Relaxed structures from a DFT study of Zn on B's site in Al7BN8 (Cm)

They can include metastable forms and reference structures, such as a clean host or a free molecule. Learned potentials proposed many of the starting structures, and made any amorphous part.

A periodic cell (Al42B5N48Zn, charge -1), relaxed in r2SCAN:
96
Lattice="9.7657 0 0.0055 4.8829 -9.1373 0.0027 -0.0177 0 -10.5579" pbc="T T T"
Al 5.003 -6.083 -10.539
N 12.897 -6.089 -10.535
Al 9.887 -3.054 -10.535
N 8.015 -3.05 -10.538
Al 0.002 -0.001 -10.55
N 3.118 -0.001 -10.523
Al 5 0.001 -10.538
Al 7.375 -7.595 -9.679
N 10.401 -7.591 -9.67
Al 12.259 -7.585 -9.66
Al 7.376 -1.554 -9.664
Al 2.493 -1.545 -9.681
N 5.519 -1.546 -9.673
N 5.484 -7.628 -9.637
Al 2.486 -4.61 -9.638
N 10.368 -4.599 -9.625
N 5.485 -4.539 -9.628
Al 7.369 -4.529 -9.636
N 10.368 -1.508 -9.632
N 8.033 -7.439 -7.969
N 3.151 -1.7 -7.97
Al 4.881 -7.588 -7.864
Al 9.875 -7.581 -7.883
Al 4.992 -1.556 -7.887
Al 9.764 -1.549 -7.859
N 12.741 -7.475 -7.808
N 3.026 -4.754 -7.793
Al 4.938 -4.581 -7.85
Al 9.821 -4.556 -7.846
N 7.909 -4.385 -7.79
N 7.857 -1.664 -7.811
N 5.362 -9.136 -7.018
N 5.536 -6.095 -6.998
N 10.596 -6.071 -6.999
B 12.21 -6.094 -7.007
Al 7.384 -6.031 -6.998
Al 2.5 -3.108 -7
N 5.713 -3.065 -7.002
B 7.326 -3.046 -7.009
N 10.418 -3.042 -6.995
Zn 2.498 -0.001 -7.022
N 5.501 0 -6.992
Al 7.38 -0.001 -6.972
N 12.757 -6.098 -5.389
N 7.874 -3.04 -5.392
Al 4.885 -6.099 -5.278
N 8.006 -6.091 -5.252
Al 9.887 -6.09 -5.255
N 3.124 -3.047 -5.255
Al 5.005 -3.048 -5.257
Al 9.767 -3.037 -5.275
Al 0.061 0 -5.24
Al 4.909 0 -5.22
N 7.953 -0.001 -5.215
N 3.073 0 -5.059
N 5.5 -4.598 -4.359
Al 7.381 -4.59 -4.372
Al 2.498 -4.548 -4.375
N 10.383 -4.54 -4.357
N 5.486 -7.592 -4.343
Al 7.379 -7.568 -4.303
N 10.396 -7.609 -4.333
Al 12.257 -7.632 -4.345
Al 2.496 -1.57 -4.306
N 5.514 -1.528 -4.336
Al 7.375 -1.507 -4.347
N 10.37 -1.544 -4.34
Al 4.957 -7.624 -2.567
Al 9.839 -7.592 -2.568
Al 4.96 -4.562 -2.584
Al 9.841 -4.575 -2.582
Al 4.956 -1.545 -2.57
Al 9.842 -1.514 -2.563
N 12.809 -7.742 -2.502
N 7.922 -7.454 -2.473
N 7.927 -4.68 -2.533
N 3.046 -4.46 -2.537
N 3.039 -1.687 -2.477
N 7.929 -1.398 -2.504
N 10.589 -9.136 -1.737
N 5.709 -6.085 -1.736
B 7.355 -6.08 -1.71
N 10.434 -6.079 -1.71
Al 12.273 -6.09 -1.699
B 2.472 -3.061 -1.712
N 5.551 -3.057 -1.712
N 10.592 -3.052 -1.732
Al 7.39 -3.049 -1.701
N 0.674 0.001 -1.713
Al 2.515 -0.002 -1.7
B 7.348 -0.001 -1.715
N 7.867 -6.057 -0.154
N 2.984 -3.082 -0.158
N 7.889 -0.001 -0.125
Al 9.767 -6.091 0.004
Al 4.884 -3.047 0.002

A periodic cell (Al42B5N48Zn, charge +1), relaxed in r2SCAN:
96
Lattice="9.7657 0 0.0055 4.8829 -9.1373 0.0027 -0.0177 0 -10.5579" pbc="T T T"
Al 5.001 -6.079 -10.539
N 12.894 -6.094 -10.532
Al 9.882 -3.06 -10.535
N 8.01 -3.047 -10.533
Al -0.001 -0.002 -10.55
N 3.115 -0.001 -10.521
Al 4.997 -0.001 -10.535
Al 7.37 -7.592 -9.697
N 10.386 -7.592 -9.655
Al 12.257 -7.585 -9.663
Al 7.372 -1.555 -9.664
Al 2.486 -1.546 -9.702
N 5.501 -1.549 -9.66
N 5.48 -7.63 -9.639
Al 2.484 -4.614 -9.642
N 10.365 -4.599 -9.619
N 5.482 -4.541 -9.622
Al 7.368 -4.528 -9.639
N 10.363 -1.51 -9.634
N 8 -7.45 -7.962
N 3.121 -1.696 -7.968
Al 4.893 -7.566 -7.88
Al 9.871 -7.582 -7.872
Al 4.993 -1.554 -7.876
Al 9.768 -1.574 -7.875
N 12.743 -7.487 -7.801
N 3.023 -4.766 -7.788
Al 4.943 -4.577 -7.849
Al 9.822 -4.562 -7.847
N 7.902 -4.378 -7.786
N 7.853 -1.656 -7.802
N 5.532 -6.093 -6.994
N 10.591 -6.08 -6.996
B 12.224 -6.084 -6.99
Al 7.383 -6.014 -6.987
Al 2.499 -3.123 -6.986
N 5.706 -3.06 -6.999
B 7.337 -3.045 -6.999
N 10.414 -3.049 -6.991
N 0.485 -0.002 -7.021
Zn 2.536 0.001 -7.02
N 5.481 0.001 -6.984
Al 7.358 -0.001 -6.969
N 12.749 -6.098 -5.39
N 7.864 -3.039 -5.394
Al 4.888 -6.092 -5.268
N 8.005 -6.093 -5.25
N 3.119 -3.047 -5.25
Al 9.769 -3.044 -5.266
Al 9.888 -6.089 -5.247
Al 5.003 -3.05 -5.25
Al 0.078 -0.001 -5.209
Al 4.903 0.001 -5.215
N 7.963 0 -5.228
N 7.922 -9.136 -5.07
N 5.498 -4.594 -4.356
Al 7.38 -4.593 -4.361
Al 2.499 -4.546 -4.361
N 10.379 -4.543 -4.353
N 5.484 -7.59 -4.34
Al 7.379 -7.554 -4.285
N 10.388 -7.617 -4.334
Al 12.261 -7.632 -4.338
Al 2.496 -1.58 -4.291
N 10.366 -1.551 -4.337
N 5.505 -1.522 -4.337
Al 7.38 -1.502 -4.34
Al 4.958 -7.621 -2.559
Al 9.842 -7.594 -2.557
Al 4.96 -4.561 -2.579
Al 9.842 -4.578 -2.573
Al 4.958 -1.544 -2.559
Al 9.84 -1.518 -2.556
N 12.805 -7.748 -2.501
N 7.921 -7.452 -2.466
N 7.925 -4.682 -2.528
N 3.043 -4.46 -2.531
N 3.035 -1.689 -2.47
N 7.923 -1.396 -2.503
N 5.706 -6.085 -1.733
B 7.354 -6.072 -1.707
N 10.433 -6.083 -1.706
Al 12.272 -6.09 -1.695
B 2.469 -3.06 -1.708
N 5.548 -3.056 -1.71
N 10.589 -3.053 -1.729
Al 7.388 -3.05 -1.695
N 0.667 -0.002 -1.712
Al 2.512 0.001 -1.696
N 5.703 0 -1.736
B 7.346 -0.001 -1.718
N 7.867 -6.056 -0.154
N 2.983 -3.088 -0.156
N 7.875 -0.003 -0.127
Al 9.767 -6.086 0.005
Al 4.883 -3.055 0.002

A periodic cell (Al42B5N48Zn, atomic moments summing to 0.8 μB), relaxed in r2SCAN:
96
Lattice="9.7657 0 0.0055 4.8829 -9.1373 0.0027 -0.0177 0 -10.5579" pbc="T T T"
Al 5.003 -6.082 -10.544
N 12.897 -6.094 -10.536
Al 9.885 -3.059 -10.541
N 8.014 -3.047 -10.539
N 3.12 -0.003 -10.524
Al 5.001 0 -10.542
Al 7.373 -7.593 -9.699
N 10.393 -7.59 -9.663
Al 12.257 -7.588 -9.669
Al 7.371 -1.554 -9.671
Al 2.487 -1.548 -9.702
N 5.507 -1.548 -9.667
N 5.484 -7.632 -9.641
Al 2.486 -4.614 -9.646
N 10.368 -4.6 -9.626
N 5.485 -4.541 -9.63
Al 7.368 -4.528 -9.643
N 10.365 -1.508 -9.638
N 8.006 -7.447 -7.968
N 3.122 -1.695 -7.97
Al 4.891 -7.563 -7.883
Al 9.868 -7.579 -7.883
Al 4.943 -4.581 -7.855
Al 9.824 -4.56 -7.852
Al 4.988 -1.558 -7.886
Al 9.766 -1.579 -7.881
N 12.747 -7.489 -7.805
N 3.028 -4.761 -7.795
N 7.909 -4.381 -7.793
N 7.856 -1.655 -7.808
Zn 7.429 -9.135 -7.021
N 5.536 -6.093 -6.995
N 10.596 -6.079 -7.002
B 12.217 -6.091 -7.001
Al 7.383 -6.017 -6.993
Al 2.497 -3.124 -6.994
N 5.709 -3.061 -7.006
B 7.331 -3.047 -7.009
N 10.417 -3.048 -6.992
N 0.481 -0.004 -7.021
N 5.476 0 -6.992
Al 7.351 -0.003 -6.974
N 12.754 -6.099 -5.392
N 7.871 -3.04 -5.397
Al 4.885 -6.094 -5.274
N 8.008 -6.091 -5.255
Al 9.889 -6.092 -5.253
N 3.126 -3.047 -5.258
Al 5.007 -3.049 -5.256
Al 9.767 -3.045 -5.27
Al 0.073 -0.001 -5.207
Al 4.902 0.001 -5.217
N 7.964 -0.002 -5.234
N 3.045 -0.002 -5.073
N 5.501 -4.595 -4.361
Al 7.382 -4.591 -4.368
Al 2.499 -4.547 -4.37
N 10.384 -4.545 -4.359
N 5.489 -7.588 -4.343
Al 7.38 -7.556 -4.293
N 10.395 -7.617 -4.338
Al 12.262 -7.633 -4.346
Al 2.496 -1.583 -4.295
N 10.371 -1.551 -4.342
N 5.51 -1.521 -4.341
Al 7.379 -1.508 -4.348
Al 4.957 -7.622 -2.563
Al 9.842 -7.594 -2.565
Al 4.961 -4.562 -2.585
Al 9.842 -4.577 -2.582
Al 4.959 -1.546 -2.567
Al 9.841 -1.517 -2.562
N 12.809 -7.746 -2.508
N 7.925 -7.454 -2.472
N 7.929 -4.682 -2.534
N 3.047 -4.46 -2.537
N 3.042 -1.687 -2.475
N 7.927 -1.397 -2.51
N 5.71 -6.085 -1.738
B 7.355 -6.079 -1.712
N 10.437 -6.082 -1.713
Al 12.274 -6.091 -1.701
B 2.471 -3.063 -1.715
N 5.553 -3.057 -1.714
Al 7.391 -3.051 -1.704
N 10.592 -3.053 -1.734
N 0.674 -0.001 -1.718
Al 2.515 -0.002 -1.701
N 5.708 0 -1.742
B 7.347 -0.003 -1.722
N 7.869 -6.056 -0.156
N 2.985 -3.086 -0.159
N 7.884 -0.003 -0.128
Al 9.768 -6.088 -0.003
Al 4.884 -3.053 -0.004
Al 0.017 -0.001 -0.002

A periodic cell (Al42B5N48Zn, charge -3), relaxed in r2SCAN:
96
Lattice="9.7657 0 0.0055 4.8829 -9.1373 0.0027 -0.0177 0 -10.5579" pbc="T T T"
N 7.979 -9.129 -10.509
N 7.992 -3.058 -10.531
Al 9.864 -3.038 -10.543
Al 4.978 -0.014 -10.544
Al 7.372 -7.581 -9.681
N 10.393 -7.597 -9.697
Al 12.257 -7.589 -9.738
Al 2.486 -4.608 -9.715
N 10.363 -4.59 -9.654
N 5.5 -1.556 -9.664
Al 2.481 -1.53 -9.653
N 5.484 -7.621 -9.639
N 5.486 -4.548 -9.634
Al 7.367 -4.543 -9.64
Al 7.359 -1.567 -9.644
N 10.356 -1.499 -9.626
N 8.023 -7.441 -7.969
Al 4.867 -7.577 -7.87
Al 9.871 -7.577 -7.908
N 12.733 -7.49 -7.894
N 3.02 -4.734 -7.88
Al 4.929 -4.591 -7.856
Al 9.82 -4.554 -7.871
N 3.139 -1.682 -7.939
Al 4.983 -1.554 -7.877
Al 9.755 -1.546 -7.856
N 7.906 -4.388 -7.794
N 7.851 -1.666 -7.796
N 10.575 -6.067 -7.052
B 12.215 -6.089 -7.088
N 5.353 -9.131 -7.026
Zn 7.379 -9.128 -6.991
N 10.387 -9.128 -7
Al 12.271 -9.107 -6.965
N 5.527 -6.094 -6.981
Al 7.375 -6.033 -6.986
Al 2.507 -3.131 -6.995
N 5.71 -3.066 -7.006
B 7.329 -3.043 -7.005
N 10.42 -3.045 -7.006
N 12.725 -6.099 -5.616
N 7.889 -3.035 -5.398
N 8.026 -6.093 -5.255
Al 9.921 -6.09 -5.273
Al 5 -3.052 -5.256
Al 9.791 -3.05 -5.272
Al 4.935 -9.132 -5.241
Al 9.822 -9.124 -5.211
N 12.83 -9.094 -5.197
Al 4.822 -6.101 -5.227
N 3.122 -3.089 -5.241
N 3.098 -0.01 -5.057
N 5.517 -7.615 -4.365
N 5.527 -4.58 -4.376
Al 7.394 -4.592 -4.366
N 10.407 -4.548 -4.367
Al 7.395 -7.574 -4.297
N 10.424 -7.601 -4.342
Al 12.329 -7.496 -4.275
Al 2.568 -4.681 -4.302
Al 2.504 -1.588 -4.299
N 5.516 -1.53 -4.34
Al 7.38 -1.488 -4.345
N 10.371 -1.542 -4.349
Al 4.855 -7.553 -2.61
Al 9.882 -7.604 -2.573
Al 4.859 -4.635 -2.623
Al 9.884 -4.562 -2.588
Al 4.935 -1.57 -2.571
Al 9.822 -1.488 -2.567
N 7.953 -7.447 -2.47
N 7.955 -4.696 -2.532
N 3.025 -1.612 -2.467
N 7.916 -1.472 -2.506
N 12.746 -7.96 -2.41
N 2.981 -4.235 -2.441
Al 12.359 -6.089 -1.912
N 5.532 -9.093 -1.73
Al 7.375 -9.096 -1.7
N 5.754 -6.087 -1.726
B 7.373 -6.08 -1.719
N 10.475 -6.079 -1.739
N 5.527 -3.101 -1.731
Al 7.37 -3.095 -1.709
B 2.466 -2.986 -1.695
N 10.556 -3.002 -1.72
B 7.337 -0.078 -1.7
N 5.673 -0.05 -1.728
N 7.895 -6.057 -0.152
N 12.915 -6.089 -0.07
N 2.977 -3.029 -0.124
N 7.882 -0.054 -0.092
Al 4.892 -9.13 -0.004
Al 5.014 -6.085 -0.006
Al 9.797 -6.089 -0.037
Al 4.874 -3.055 -0.013

A periodic cell (Al42B5N48Zn, charge -2, atomic moments summing to 0.4 μB), relaxed in r2SCAN:
96
Lattice="9.7657 0 0.0055 4.8829 -9.1373 0.0027 -0.0177 0 -10.5579" pbc="T T T"
Al 4.881 -9.135 -10.55
N 7.991 -9.133 -10.511
Al 5.001 -6.085 -10.546
N 8.004 -3.054 -10.529
Al 9.876 -3.045 -10.534
Al 4.99 -0.008 -10.537
Al 7.375 -7.588 -9.676
N 10.398 -7.595 -9.68
Al 12.259 -7.588 -9.697
Al 2.487 -4.61 -9.675
N 5.509 -1.552 -9.663
Al 2.488 -1.536 -9.663
N 5.485 -7.625 -9.633
N 10.366 -4.595 -9.637
N 5.486 -4.544 -9.627
Al 7.369 -4.536 -9.633
Al 7.367 -1.561 -9.648
N 10.363 -1.504 -9.624
N 8.029 -7.44 -7.965
Al 4.875 -7.583 -7.862
Al 9.874 -7.578 -7.892
Al 9.821 -4.555 -7.856
N 3.146 -1.689 -7.95
Al 4.989 -1.555 -7.876
Al 9.76 -1.547 -7.854
N 12.738 -7.481 -7.849
N 3.023 -4.742 -7.835
Al 4.934 -4.587 -7.849
N 7.907 -4.389 -7.786
N 7.855 -1.666 -7.797
N 5.358 -9.134 -7.018
Zn 7.381 -9.132 -6.998
N 10.387 -9.132 -6.99
Al 12.269 -9.122 -6.964
N 5.532 -6.094 -6.983
N 10.585 -6.068 -7.023
B 12.213 -6.091 -7.047
Al 7.38 -6.034 -6.987
Al 2.505 -3.118 -6.995
N 5.711 -3.067 -6.999
B 7.33 -3.045 -7
N 10.42 -3.044 -6.997
N 12.74 -6.096 -5.514
N 7.882 -3.039 -5.39
Al 9.905 -6.091 -5.261
Al 5.001 -3.048 -5.253
Al 9.781 -3.044 -5.271
Al 9.81 -9.13 -5.209
N 12.833 -9.114 -5.2
Al 4.855 -6.101 -5.247
N 8.017 -6.093 -5.248
N 3.122 -3.068 -5.243
Al 0.057 0.001 -5.239
N 3.089 -0.005 -5.055
N 5.504 -7.607 -4.353
N 5.513 -4.586 -4.367
Al 7.387 -4.593 -4.365
N 10.398 -4.544 -4.359
Al 7.388 -7.574 -4.295
N 10.417 -7.604 -4.334
Al 12.3 -7.564 -4.306
Al 2.535 -4.611 -4.336
Al 2.499 -1.576 -4.298
N 5.516 -1.529 -4.333
Al 7.377 -1.497 -4.343
N 10.369 -1.544 -4.34
Al 4.907 -7.584 -2.586
Al 9.863 -7.599 -2.567
Al 4.908 -4.603 -2.602
Al 9.865 -4.57 -2.581
Al 4.945 -1.56 -2.566
Al 9.833 -1.499 -2.56
N 7.94 -7.448 -2.468
N 7.942 -4.691 -2.528
N 3.009 -4.323 -2.475
N 3.031 -1.647 -2.467
N 7.921 -1.439 -2.5
N 12.776 -7.875 -2.442
Al 12.325 -6.092 -1.808
N 5.543 -9.11 -1.718
Al 7.386 -9.115 -1.695
N 5.734 -6.085 -1.723
B 7.371 -6.076 -1.711
N 10.462 -6.08 -1.724
N 5.538 -3.084 -1.72
Al 7.378 -3.075 -1.698
B 2.469 -3.021 -1.699
N 10.571 -3.026 -1.722
N 5.687 -0.028 -1.731
B 7.345 -0.048 -1.703
N 7.886 -6.056 -0.148
N 2.981 -3.054 -0.134
N 7.887 -0.031 -0.102
Al 9.787 -6.091 -0.015
N 12.914 -6.089 -0.026
Al 4.88 -3.051 -0.002

A periodic cell (Al105B14N120Zn, charge -1), relaxed in r2SCAN:
240
Lattice="9.7746 -9.1373 5.2844 -9.7746 -9.1373 -5.2844 4.8652 -9.1373 -10.5552" pbc="T T T"
N -1.748 -19.986 -13.255
N -1.749 -16.563 -13.255
Al 0.046 -22.858 -13.128
Al -4.892 -16.714 -13.149
Al 0.046 -13.691 -13.127
N 0.833 -21.34 -12.28
Zn -2.4 -18.275 -12.306
N 0.594 -18.274 -12.27
N -4.248 -15.221 -12.276
Al -2.4 -15.161 -12.273
N 0.833 -15.209 -12.28
N 2.98 -21.325 -10.671
N 2.979 -15.224 -10.671
N -1.922 -12.177 -10.672
Al -4.905 -15.235 -10.559
Al -0.025 -12.185 -10.555
N 3.117 -24.361 -10.536
Al 0.111 -21.316 -10.534
Al 4.872 -21.322 -10.549
Al -0.001 -18.274 -10.497
N 3.113 -18.274 -10.533
N -1.769 -15.229 -10.531
Al 0.111 -15.233 -10.534
Al 4.872 -15.227 -10.549
N 3.117 -12.188 -10.536
Al 4.869 -9.137 -10.542
N -1.834 -18.274 -10.335
Al 2.465 -10.7 -9.65
N 5.48 -25.904 -9.636
Al 2.477 -22.872 -9.643
N 5.488 -22.819 -9.63
N 0.63 -19.794 -9.618
Al 2.495 -19.773 -9.637
N 5.481 -19.82 -9.629
N 0.63 -16.755 -9.618
Al 2.494 -16.776 -9.637
N -4.298 -16.725 -9.626
Al -2.408 -16.703 -9.58
N 5.48 -16.729 -9.629
N -4.283 -13.733 -9.639
Al -2.402 -13.736 -9.641
N 0.596 -13.681 -9.634
Al 2.477 -13.677 -9.643
N 5.488 -13.73 -9.63
N 0.589 -10.686 -9.641
N 5.48 -10.645 -9.636
Al 4.94 -22.847 -7.852
Al -4.819 -13.698 -7.861
Al 0.058 -13.722 -7.855
Al 4.94 -13.702 -7.852
Al -4.817 -10.671 -7.859
Al 4.883 -10.697 -7.865
Al 0.073 -10.646 -7.854
N 3.022 -22.957 -7.801
N 7.903 -22.647 -7.78
N 7.911 -19.906 -7.793
Al 0.061 -19.817 -7.85
Al 4.944 -19.784 -7.849
Al 9.827 -19.807 -7.847
N 3.031 -19.669 -7.791
N 3.031 -16.88 -7.791
Al 4.945 -16.766 -7.848
Al 0.061 -16.733 -7.85
Al 9.827 -16.743 -7.847
N 7.911 -16.643 -7.793
N 7.903 -13.903 -7.78
N -1.856 -13.828 -7.795
N 3.022 -13.592 -7.801
N -6.734 -10.785 -7.81
N 2.976 -10.826 -7.809
N -1.848 -10.533 -7.799
N 2.976 -7.448 -7.809
N -1.859 -16.588 -7.745
N 0.651 -21.323 -6.982
Al 2.491 -21.317 -6.977
N 5.691 -21.312 -7.009
B 7.331 -21.309 -7.002
N 10.418 -21.316 -6.985
N 0.808 -18.275 -7.012
B 2.444 -18.275 -6.994
N 5.531 -18.275 -6.985
Al 7.37 -18.275 -6.972
N 10.58 -18.275 -7.005
N -4.075 -15.226 -7.004
B -2.435 -15.233 -6.979
N 0.651 -15.227 -6.982
Al 2.491 -15.232 -6.977
N 5.691 -15.237 -7.01
B 7.332 -15.24 -7.002
N 10.418 -15.233 -6.986
Al 7.375 -12.251 -6.989
B -7.314 -12.2 -7.007
N -4.228 -12.185 -7.002
Al -2.388 -12.181 -6.982
N 0.799 -12.191 -7.012
B 2.426 -12.182 -7.008
N 5.527 -12.19 -6.992
N -4.063 -9.137 -7.021
B -2.427 -9.137 -6.999
N 0.673 -9.137 -6.997
Al 2.533 -9.137 -6.975
N 5.337 -9.137 -7.019
N -6.791 -12.209 -5.458
N 2.971 -18.274 -5.395
N 12.738 -18.274 -5.385
N -1.914 -15.221 -5.376
N 7.853 -15.235 -5.388
N 2.966 -12.181 -5.401
N -1.882 -9.137 -5.411
N 2.965 -6.093 -5.4
N 3.13 -21.319 -5.253
Al 5.008 -21.32 -5.252
Al 0.121 -18.275 -5.252
Al 4.872 -18.274 -5.27
Al 9.881 -18.275 -5.25
Al -0.014 -15.228 -5.268
N 3.131 -15.23 -5.253
Al 5.008 -15.229 -5.252
Al 9.749 -15.226 -5.271
Al -4.889 -12.177 -5.285
N -1.752 -12.19 -5.256
Al 0.12 -12.19 -5.255
Al 4.87 -12.177 -5.276
N -6.634 -9.137 -5.253
Al -4.749 -9.137 -5.26
Al 0.014 -9.137 -5.282
Al 0.12 -6.084 -5.255
N 8.007 -18.275 -5.247
N 8.005 -12.182 -5.247
N 3.066 -9.137 -5.211
Al 4.939 -9.137 -5.231
N 0.608 -19.822 -4.354
Al 2.49 -19.83 -4.363
N 5.492 -19.771 -4.353
Al 7.374 -19.765 -4.356
Al -2.393 -16.783 -4.359
N 5.492 -16.778 -4.353
Al 7.374 -16.784 -4.356
N 0.608 -16.727 -4.354
Al 2.49 -16.719 -4.363
N 10.363 -16.725 -4.356
Al 12.24 -16.711 -4.366
N -4.285 -13.674 -4.352
Al -2.4 -13.667 -4.356
N 0.612 -13.733 -4.355
Al 2.491 -13.734 -4.371
N 5.491 -13.678 -4.355
Al 7.372 -13.676 -4.357
N 10.371 -13.731 -4.35
Al -7.27 -10.678 -4.413
N -4.228 -10.683 -4.391
Al -2.365 -10.686 -4.378
Al -7.271 -7.597 -4.413
N -4.228 -7.591 -4.391
Al -2.365 -7.588 -4.378
N 0.612 -4.542 -4.355
Al 2.491 -4.539 -4.37
N 5.477 -10.686 -4.342
Al 7.367 -10.709 -4.296
N 0.592 -10.643 -4.348
Al 2.47 -10.638 -4.348
N 0.592 -7.631 -4.348
Al 2.47 -7.636 -4.348
Al 0.075 -16.763 -2.573
Al 9.848 -16.766 -2.57
Al 4.957 -16.74 -2.575
Al 0.075 -13.693 -2.579
Al 4.956 -13.713 -2.576
Al 9.832 -13.69 -2.571
Al -4.771 -10.696 -2.614
Al 0.062 -10.671 -2.57
Al 4.946 -10.65 -2.566
Al -4.772 -7.578 -2.614
Al 0.061 -7.603 -2.57
Al 4.946 -7.623 -2.565
Al 0.075 -4.582 -2.579
N -1.843 -16.878 -2.516
N 7.927 -16.878 -2.515
N 3.04 -16.627 -2.525
N 3.039 -13.819 -2.533
N -1.839 -13.582 -2.519
N 7.918 -13.584 -2.511
N -1.852 -10.78 -2.516
N 7.916 -10.824 -2.462
N 3.03 -10.534 -2.507
N 3.03 -7.74 -2.507
N -1.852 -7.494 -2.516
N -1.839 -4.693 -2.519
N 3.038 -4.455 -2.533
N 0.664 -18.274 -1.709
Al 2.507 -18.274 -1.7
Al -2.382 -15.227 -1.705
N 0.821 -15.224 -1.739
B 2.46 -15.211 -1.723
N 5.546 -15.226 -1.717
Al 7.387 -15.23 -1.697
N 10.573 -15.22 -1.728
B 12.201 -15.229 -1.724
B -2.426 -12.195 -1.708
N 0.66 -12.182 -1.711
Al 2.5 -12.183 -1.698
N 5.7 -12.185 -1.72
B 7.339 -12.179 -1.694
Al -2.412 -9.137 -1.7
N 0.817 -9.137 -1.73
B 2.448 -9.137 -1.712
N 5.541 -9.137 -1.706
Al 7.384 -9.137 -1.691
B -2.426 -6.079 -1.708
N 0.66 -6.092 -1.711
Al 2.5 -6.091 -1.698
N 0.821 -3.05 -1.739
Al -2.382 -3.047 -1.705
N 2.983 -15.203 -0.174
N 7.86 -12.191 -0.092
N 2.98 -9.137 -0.115
Al 0.129 -15.224 0.019
Al 4.885 -15.235 -0.001
N 8.023 -15.221 0.028
N 3.135 -12.178 0.029
Al 5.012 -12.185 0.034
Al 9.76 -12.184 0.016
Al 0.126 -9.137 0.025
Al 4.881 -9.137 0.011
N 8.018 -9.137 0.038
N 3.135 -6.097 0.028
Al 5.012 -6.089 0.034
Al 0.129 -3.05 0.019
Al 2.505 -13.672 0.918
N 5.49 -13.737 0.933
Al 7.375 -13.744 0.928
Al 2.497 -10.688 0.919
N 5.5 -10.635 0.93
Al 7.381 -10.629 0.926
Al 2.497 -7.586 0.92
N 5.5 -7.64 0.93
Al 2.505 -4.604 0.917
Al 9.85 -10.649 2.711
N 7.932 -10.534 2.769
B 7.346 -9.137 3.572
